Relaxed structures from a DFT study of gaseous RuI2(CO)4; name: tetracarbonyldiiodoruthenium

They can include metastable forms and fragments. An ion may have rearranged or come apart. Learned potentials proposed many of the starting structures.

The neutral form of RuI2(CO)4 (4 C, 2 I, 4 O and 1 Ru atoms, singlet), relaxed in ωB97X-D3(BJ):
11
pbc="F F F"
Ru -0.109 -0.056 -0.075
I -2.406 0.926 -1.059
I -0.643 -2.511 -1.023
C 0.198 1.727 0.572
O 0.374 2.777 0.953
C 1.513 -0.835 0.6
O 2.466 -1.297 0.993
C 0.629 0.301 -1.867
O 1.013 0.485 -2.909
C -1.193 -0.595 1.478
O -1.844 -0.921 2.336

The cation of RuI2(CO)4 (4 C, 2 I, 4 O and 1 Ru atoms, charge +1, doublet), relaxed in ωB97X-D3(BJ):
11
pbc="F F F"
Ru -0.117 -0.061 -0.08
I -2.478 0.434 -1.228
I -1.074 -2.282 -1.212
C 0.217 1.725 0.595
O 0.389 2.768 0.977
C 1.532 -0.814 0.606
O 2.481 -1.273 0.994
C 0.721 0.36 -1.836
O 1.164 0.58 -2.841
C -1.122 -0.569 1.561
O -1.714 -0.868 2.464

The anion of RuI2(CO)4 (4 C, 2 I, 4 O and 1 Ru atoms, charge -1, doublet), relaxed in ωB97X-D3(BJ):
11
pbc="F F F"
Ru -0.276 -0.121 0.248
I -2.132 1.026 -1.344
I -0.33 -2.424 -1.165
C 0.044 1.619 0.867
O 0.226 2.671 1.28
C 1.314 -0.79 0.983
O 2.27 -1.197 1.464
C 1.411 0.545 -2.78
O 1.005 0.294 -3.801
C -1.459 -0.674 1.662
O -2.072 -0.951 2.585
